Relaxed structures: amorphous Hf87Al13 oxynitride with 35% N

A learned potential made each cell by melting and quenching, and DFT then relaxed it at 0 K.

A cell of the glass, with its volume free (Al5Hf32N21O40), relaxed in r2SCAN+rVV10:
98
Lattice="10.763 0 0 0 10.763 0 0 0 10.763" pbc="T T T"
Hf 4.61 1.893 0.012
Hf 6.758 10.07 0.038
O 6.534 6.449 0.369
O 9.025 4.428 0.453
N 8.603 1.869 0.71
N 0.861 4.096 0.701
Hf 5.529 4.81 0.85
O 2.646 9.389 0.932
N 3.098 1.047 1.027
N 5.471 8.859 0.967
Hf 9.696 10.688 0.976
O 0.435 1.252 1.1
N 5.828 0.763 1.307
Hf 2.54 4.906 1.307
Hf 1.139 8.141 1.451
O 8.036 9.602 1.604
Hf 10.187 3.03 1.725
O 10.578 6.614 1.702
O 2.83 6.857 1.696
N 4.111 3.482 1.937
Hf 4.226 10.079 1.961
Hf 7.153 2.017 2.283
O 6.889 4.101 2.414
Hf 6.064 7.652 2.458
O 10.516 9.516 2.486
Hf 2.912 2.017 2.791
O 5.068 5.915 2.787
O 7.978 6.802 2.803
O 8.926 1.85 3.304
O 9.639 4.567 3.254
Hf 8.851 8.71 3.328
O 1.944 5.143 3.417
Al 7.995 5.153 3.391
O 1.173 2.643 3.537
O 1.401 7.758 3.522
N 4.271 8.622 3.527
Hf 3.228 6.87 3.715
O 3.863 0.462 3.845
Hf 0.106 6.161 3.792
Hf 5.358 4.114 4.114
O 6.851 8.596 4.099
N 6.293 2.199 4.16
O 3.713 2.861 4.688
N 8.757 10.193 4.733
O 9.934 7.734 4.787
O 7.04 5.054 4.935
Hf 1.863 3.733 5.124
O 4.131 5.542 5.139
Al 4.948 1.41 5.186
Hf 8.293 1.481 5.228
Hf 3.468 9.585 5.302
N 0.501 5.258 5.71
O 2.664 7.659 5.799
Hf 7.095 9.365 5.95
O 1.517 10.332 5.914
Hf 10.27 9.585 6.001
N 6.579 0.542 6.138
O 8.627 3.321 6.168
N 5.085 8.773 6.465
N 4.003 0.513 6.647
O 9.658 0.715 6.74
N 1.207 2.707 6.72
N 5.613 3.324 6.835
Al 7.129 4.463 6.767
Hf 4.426 6.78 6.776
Hf 1.24 6.508 7.112
O 8.669 8.979 7.224
Hf 10.273 3.839 7.295
Hf 2.019 0.927 7.374
O 0.388 8.303 7.515
Hf 5.847 1.575 7.778
N 2.973 5.581 7.83
N 5.934 5.837 7.767
O 8.184 4.714 8.298
Hf 4.607 9.553 8.367
Al 9.473 1.006 8.508
O 7.713 1.646 8.525
Hf 4.518 4.27 8.523
O 0.167 5.379 8.458
O 3.753 7.833 8.71
O 0.484 0.474 8.779
O 3.85 2.36 8.851
O 9.933 2.702 8.912
O 2.877 10.475 8.944
O 6.441 8.703 9.122
Hf 9.891 8.766 9.073
Hf 7.145 6.767 9.274
O 5.445 0.358 9.497
Al 2.97 6.512 9.545
O 8.783 10.42 9.741
N 9.07 7.135 9.764
Hf 8.121 3.204 9.86
N 6.033 3.443 10.168
O 1.434 6.874 10.319
N 3.872 5.201 10.43
Hf 1.686 0.066 10.536
Hf 10.462 5.687 10.534
N 0.222 9.383 10.722

A cell of the glass, with its volume free (Al5Hf34N23O41), relaxed in r2SCAN+rVV10:
103
Lattice="10.9026 0 0 0 10.9026 0 0 0 10.9026" pbc="T T T"
N 8.334 1.091 0.24
N 9.018 6.7 0.172
N 9.622 3.975 0.282
Hf 4.903 4.638 0.385
O 0.401 7.229 0.474
O 8.378 9.287 0.585
O 2.757 10.766 0.612
Hf 2.229 6.505 0.68
Hf 0.923 3.459 0.822
Hf 7.905 5.078 0.815
Al 3.781 2.031 1.343
O 10.887 9.735 1.293
N 5.488 9.347 1.417
Hf 6.698 0.057 1.472
N 4.061 6.148 1.74
Hf 9.698 7.968 1.688
Al 1.679 9.947 1.826
O 2.111 2.107 1.903
Hf 5.571 7.449 1.935
Hf 9.048 2.376 1.961
O 2.224 8.252 2.025
N 4.521 3.579 2.126
N 1.683 5.052 2.067
O 7.438 6.722 2.143
O 5.146 1.172 2.182
N 10.764 3.28 2.639
N 7.762 3.917 2.665
O 7.541 1.135 3.1
O 10.108 0.967 3.153
Hf 6.01 2.792 3.285
N 9.661 6.514 3.327
Hf 3.358 4.992 3.387
O 8.775 9.145 3.373
O 1.762 10.871 3.356
Hf 1.079 1.883 3.575
Hf 0.119 5.063 3.699
Al 1.924 7.818 3.709
Hf 7.458 5.824 3.886
O 5.754 7.22 3.983
O 0.474 8.726 4.125
O 5.8 4.61 4.333
Hf 8.882 10.884 4.333
O 2.787 3.199 4.351
N 1.707 6.152 4.397
N 3.047 8.741 4.775
Hf 9.722 7.913 4.943
O 5.398 2.159 5.2
O 10.337 4.017 5.441
Hf 1.64 10.207 5.366
O 3.85 5.79 5.497
O 1.351 1.657 5.621
N 7.956 6.778 5.64
Hf 4.515 7.794 5.563
O 10.485 10.785 5.618
O 8.155 0.981 6.035
Hf 3.39 2.222 6.04
O 8.623 9.349 6.079
O 3.451 0.221 6.154
O 10.599 6.572 6.206
Hf 5.454 4.877 6.349
Hf 1.789 6.473 6.534
O 5.623 9.218 6.466
O 7.391 4.102 6.569
Hf 6.758 2.14 6.793
O 1.125 8.935 6.828
Hf 0.297 3.03 6.963
Hf 9.016 5.458 6.979
Hf 7.372 8.173 7.124
Al 9.437 10.901 7.128
O 1.796 4.538 7.172
O 5.838 6.568 7.349
N 4.49 3.463 7.409
Al 4.528 10.352 7.39
N 3.355 7.547 7.498
O 5.775 0.654 7.733
O 10.168 1.531 7.825
O 2.038 2.146 8.036
N 10.065 4.243 8.354
N 8.512 6.905 8.407
O 7.624 2.146 8.63
O 0.859 6.938 8.622
Hf 1.896 8.708 8.636
Hf 2.945 3.849 8.841
N 8.76 10.152 8.759
N 3.335 10.383 8.812
Hf 4.765 7.149 9.013
N 5.964 8.925 9.179
Hf 7.081 0.31 9.293
O 0.731 10.158 9.5
Hf 9.39 2.633 9.604
Hf 2.035 0.906 9.729
O 3.826 5.444 9.742
Hf 10.447 5.906 9.787
Hf 7.647 7.854 10.128
O 1.356 4.876 10.25
O 3.263 8.003 10.281
N 3.282 2.663 10.508
N 0.155 1.653 10.572
Hf 4.382 9.775 10.606
Hf 9.959 10.614 10.59
O 5.637 0.487 10.676
O 6.637 3.826 10.843
N 6.142 6.519 10.802

A cell of the glass, with its volume free (Al5Hf32N21O40), relaxed in r2SCAN+rVV10:
98
Lattice="10.718 0 0 0 10.718 0 0 0 10.718" pbc="T T T"
Hf 5.62 5.4 0.165
N 6.073 0.879 0.26
Al 8.92 5.485 0.282
O 8.816 0.905 0.387
Al 9.426 9.917 0.397
Al 3.646 7.719 0.548
Hf 10.33 2.465 0.695
Hf 1.557 5.68 0.655
O 6.199 3.476 0.788
Hf 1.898 10.089 0.833
O 1.776 7.834 0.861
O 6.38 8.675 0.927
N 3.568 5.813 0.991
O 3.448 0.701 1.07
N 1 3.829 1.46
N 0.827 1.06 1.627
Hf 5.177 10.355 1.645
Hf 7.387 1.941 1.705
O 9.82 9.24 1.947
Hf 2.51 2.338 1.957
O 8.857 5.519 2.039
O 4.194 8.481 2.151
N 9.088 3.025 2.335
N 5.923 5.687 2.402
O 0.692 6.138 2.505
Al 4.146 5.213 2.596
N 6.998 0.192 2.744
Hf 6.159 7.67 2.707
N 1.881 9.668 2.813
O 3.826 3.535 2.96
Hf 0.668 8.072 2.984
Hf 10.471 4.474 3.139
Hf 7.481 4.622 3.378
N 4.432 0.223 3.534
O 6.599 2.796 3.484
O 7.893 7.831 3.565
Hf 8.466 9.71 3.632
Hf 0.782 0.521 3.698
N 1.992 2.046 4.083
O 3.463 5.665 4.145
O 9.572 0.701 4.335
Hf 3.494 9.311 4.256
Hf 5.992 1.07 4.525
O 10.244 8.869 4.457
N 5.261 8.134 4.562
O 9.079 4.926 4.68
O 1.853 7.812 4.709
Hf 2.992 3.75 4.906
O 0.973 4.449 4.875
O 6.664 5.593 5.109
N 7.364 10.204 5.392
O 1.82 10.352 5.389
Hf 4.788 6.332 5.488
O 4.473 2.331 5.571
Hf 0.653 8.621 6.143
Hf 8.751 0.817 6.186
O 7.015 1.988 6.208
Al 0.318 3.707 6.315
N 4.357 10.187 6.326
Hf 3.048 0.997 6.359
Hf 8.293 5.899 6.396
Hf 6.08 8.966 6.39
O 9.8 2.529 6.524
N 4.12 4.706 6.629
O 1.87 2.919 6.804
O 10.052 7.17 6.813
O 10.288 10.226 6.878
N 4.361 7.53 7.124
Hf 5.667 3.31 7.235
O 7.251 7.463 7.413
N 7.499 4.46 7.489
O 10.264 4.756 7.564
O 1.643 7.979 7.917
O 2.194 0.078 8.066
O 4.024 2.069 8.234
O 8.867 1.002 8.327
Hf 8.788 3.198 8.348
Hf 3.767 9.182 8.268
Hf 3.882 5.882 8.377
Hf 0.389 6.435 8.462
N 5.896 9.683 8.525
Hf 0.257 0.404 8.58
O 6.726 2.259 8.816
Hf 2.238 3.161 8.893
N 1.978 5.262 9.121
N 5.047 4.384 9.184
N 0.457 2.289 9.343
Hf 7.199 0.311 9.41
Hf 6.752 7.972 9.459
N 4.844 7.17 9.83
O 8.314 9.29 9.9
Hf 5.027 2.448 10.129
O 0.244 9.986 10.199
O 9.034 3.868 10.254
O 10.364 6.316 10.322
O 3.415 9.315 10.316
O 7.449 6.232 10.395
O 3.133 2.956 10.695

A cell of the glass, with its volume free (Al5Hf32N21O40), relaxed in r2SCAN+rVV10:
98
Lattice="10.5425 0 0 0 10.5425 0 0 0 10.5425" pbc="T T T"
N 8.412 0.657 0.108
O 5.838 0.489 0.271
N 7.466 3.51 0.285
Hf 10.463 1.074 0.415
Hf 5.607 4.552 0.364
Al 2.845 3.053 0.614
N 10.436 7.77 0.584
Hf 3.973 10.49 0.567
Hf 0.993 5.966 0.747
O 4.652 8.504 0.74
Hf 8.551 6.976 0.769
N 7.487 8.608 0.823
O 9.83 4.836 1.176
N 1.336 10.039 1.186
O 4.448 3.199 1.44
N 1.475 2.17 1.463
O 7.024 5.782 1.479
O 4.458 6.028 1.644
Hf 7.455 0.026 1.774
O 2.135 4.611 1.807
O 9.452 2.329 1.98
Hf 5.868 7.482 2.131
Hf 7.89 3.576 2.377
O 6.788 1.827 2.512
Hf 0.158 8.733 2.541
N 4.071 0.425 2.617
N 1.271 6.901 2.697
Hf 0.518 3.389 2.788
O 9.1 7.22 2.849
Hf 2.025 0.745 2.906
Hf 3.077 6.132 3.142
O 6.398 9.26 3.101
N 9.033 10.067 3.148
Hf 4.926 2.385 3.295
O 6.151 4.094 3.479
O 4.284 7.81 3.695
O 9.322 4.446 3.872
O 1.52 9.603 3.894
O 6.758 6.813 3.99
N 0.507 1.735 4.098
O 3.038 2.339 4.191
O 1.499 4.598 4.286
Hf 10.533 6.192 4.265
Hf 4.82 9.842 4.3
Al 9.405 0.912 4.351
Hf 8.066 8.459 4.447
Al 6.088 5.356 4.811
O 10.236 8.144 4.778
O 5.48 1.199 4.881
O 8.213 2.179 4.883
O 4.211 5.316 4.891
N 2.148 6.863 5.448
Al 2.568 5.086 5.593
N 6.51 9.425 5.673
Hf 1.652 2.121 5.82
Hf 1.358 8.847 5.837
O 8.977 0.059 5.927
N 3.454 9.382 5.923
O 6.815 4.21 6.007
Hf 8.855 3.756 6.102
Hf 4.151 7.417 6.14
O 10.162 5.434 6.163
Hf 6.946 0.916 6.256
O 8.409 7.521 6.313
O 5.976 6.516 6.483
O 0.967 0.234 6.612
O 10.458 2.659 6.719
O 2.406 3.966 6.915
O 3.148 1.497 6.952
Hf 6.977 8.445 7.419
Hf 9.822 0.832 7.679
O 8.109 2.123 7.662
O 0.739 7.94 7.734
N 5.547 1.069 7.85
O 3.611 6.355 7.789
Hf 9.667 6.636 7.769
Hf 3.973 10.325 7.758
Hf 6.432 5.018 7.881
N 5.04 8.517 7.979
N 8.403 4.854 8.093
O 7.782 10.166 8.241
Hf 3.831 2.715 8.436
Hf 2.016 5.351 8.489
N 5.659 3.505 8.993
O 8.423 7.736 9.035
N 0.132 5.495 9.298
N 10.314 10.161 9.287
Hf 6.822 1.653 9.446
O 10.359 2.346 9.382
O 3.082 9.396 9.405
Hf 4.258 7.506 9.539
O 5.797 6.169 9.563
N 2.968 4.229 9.738
Hf 9.288 3.978 9.771
Al 8.534 9.499 9.784
N 3.334 1.5 9.911
Hf 1.138 8.868 9.912
O 2.302 6.951 10.009

A cell of the glass, with its volume free (Al5Hf34N23O41), relaxed in r2SCAN+rVV10:
103
Lattice="10.9482 0 0 0 10.9482 0 0 0 10.9482" pbc="T T T"
O 4.196 2.765 0.284
O 8.467 0.048 0.549
O 3.412 0.092 0.476
Hf 10.356 1.026 0.493
Hf 2.858 7.759 0.661
N 8.426 5.554 0.885
N 1.2 1.879 1.179
Hf 3.783 4.61 1.24
Al 10.294 5.358 1.152
O 10.479 7.178 1.438
O 0.167 10.265 1.376
Hf 5.193 1.123 1.462
Hf 7.259 3.944 1.481
Hf 7.947 7.508 1.601
O 6.008 7.731 1.599
Hf 2.1 0.155 2.103
N 5.579 4.832 2.13
O 2.165 9.03 2.106
N 3.313 6.449 2.247
O 6.065 10.44 2.241
N 6.792 2.062 2.407
O 0.056 4.376 2.374
Hf 8.049 0.235 2.548
O 9.664 1.535 2.461
Hf 10.922 8.756 2.661
Al 0.118 2.666 2.851
O 2.709 3.953 2.877
N 8.869 9.1 2.964
N 3.912 0.87 3.138
Hf 5.274 6.69 3.117
O 8.073 4.287 3.373
O 1.399 1.479 3.583
O 7.495 6.853 3.574
Hf 2.286 5.758 3.907
O 0.976 7.377 4.085
Hf 3.159 2.506 4.248
Hf 5.1 10.439 4.237
Hf 6.772 3.06 4.318
O 0.472 10.098 4.257
O 5.738 8.488 4.461
O 7.256 10.766 4.496
O 10.658 2.72 4.661
Al 8.111 5.628 4.686
Hf 7.752 8.693 4.714
N 3.989 6.426 4.853
O 4.883 3.211 4.979
N 3.382 9.551 5.318
Hf 0.519 1.031 5.419
O 6.621 4.937 5.351
O 9.609 5.079 5.439
O 2.59 4.348 5.484
Hf 1.438 8.886 5.477
N 7.925 2.277 5.698
O 8.454 7.182 5.926
O 5.327 0.438 6.038
N 2.499 1.685 5.995
Hf 4.764 4.974 6.198
O 9.65 0.241 6.279
Hf 9.575 3.274 6.331
Hf 4.273 7.876 6.405
Hf 7.467 0.582 6.685
O 7.54 9.44 6.655
Hf 3.455 0.114 6.925
Hf 10.26 6.366 6.913
O 0.493 7.885 6.865
O 1.308 10.456 6.94
Hf 2.038 3.367 7.242
N 5.839 6.814 7.162
N 0.187 2.21 7.302
N 0.599 4.91 7.575
N 3.27 6.604 7.745
O 4.316 3.768 7.781
Hf 7.446 7.812 7.883
O 4.352 9.376 7.917
Hf 10.603 0.097 8.113
O 6.594 1.892 8.141
N 8.858 3.752 8.298
N 9.178 6.854 8.581
O 8.588 0.632 8.769
N 3.764 0.991 8.825
Hf 5.1 2.581 9.233
Hf 10.797 3.379 9.24
Hf 1.862 5.806 9.182
Hf 4.778 6.86 9.239
O 6.776 9.442 9.207
O 9.943 9.499 9.244
Al 8.005 2.344 9.28
N 2.003 3.541 9.386
O 6.732 6.457 9.55
N 0.473 1.114 9.674
Hf 8.366 5.238 9.698
Hf 4.863 10.275 9.693
Al 8.298 10.029 9.995
N 1.424 7.619 10.191
Hf 10.351 7.657 10.191
Hf 2.292 1.736 10.348
O 6.85 3.519 10.274
N 10.64 5.309 10.263
O 5.919 0.833 10.511
N 3.57 5.807 10.497
O 4.332 8.474 10.452
O 9.292 2.652 10.636
O 8.555 8.466 10.946
